Relaxed structures: P63/mmc Hf(0001) on Fd-3m YPt2(111)

3 cells of Hf(0001) on 1 of YPt2(111), with [01-10] along [10-1]; the film is strained by −2.1% and −2.1% in the plane and +0.8% along its normal. The learned potential PET-MAD placed the film on the substrate, for up to three pairs of terminations. DFT then relaxed up to 6 Å on each side of the interface, with the rest of the substrate held and the rest of the film rigid, and the same atoms of each slab alone.

The interface (Hf15Pt12Y6), relaxed in r2SCAN+rVV10:
33
Lattice="5.3971 0 0 -2.6986 4.674 0 0 0 38.4" pbc="T T F"
Y 0.006 0 7.358
Pt -0.008 3.107 7.708
Y 2.701 1.556 8.495
Pt 0.004 1.564 9.995
Pt -1.351 3.888 9.989
Pt 1.34 3.899 9.99
Y 2.7 1.56 11.725
Pt 0 0 12.189
Y 0 3.116 12.74
Pt 4.021 0.721 14.397
Pt 1.319 0.831 14.39
Pt 2.766 3.119 14.392
Y 0.003 3.116 16.032
Pt 2.697 1.561 16.578
Y 0.003 0.005 17.241
Pt 2.542 0.011 18.857
Pt -1.262 2.203 18.855
Pt 1.444 2.491 18.863
Hf -2.689 4.67 20.612
Hf 2.712 1.556 21.106
Hf 0.008 3.12 21.111
Hf 0.879 1.491 23.474
Hf -1.823 3.181 23.479
Hf 0.989 4.673 23.477
Hf 2.706 1.553 26.057
Hf 0.008 3.111 26.057
Hf -2.691 4.669 26.057
Hf 0.905 1.548 28.63
Hf -1.793 3.106 28.63
Hf 0.905 4.664 28.63
Hf 2.703 1.548 31.082
Hf 0.005 3.106 31.082
Hf 2.703 4.664 31.082

The strained slab of P63/mmc Hf(0001) alone (Hf15), relaxed in r2SCAN+rVV10:
15
Lattice="5.3971 0 0 -2.6986 4.674 0 0 0 24" pbc="T T F"
Hf 2.723 1.557 7.004
Hf 0.024 3.115 7.003
Hf -2.674 4.673 7.004
Hf 3.625 0.005 9.392
Hf 0.926 1.563 9.393
Hf -1.772 3.122 9.393
Hf 0.025 0.002 12
Hf 2.724 1.56 12
Hf 0.025 3.118 12
Hf 0.923 1.555 14.573
Hf -1.776 3.113 14.573
Hf 0.923 4.671 14.573
Hf 2.721 1.555 17.025
Hf 0.022 3.113 17.025
Hf -2.676 4.671 17.025
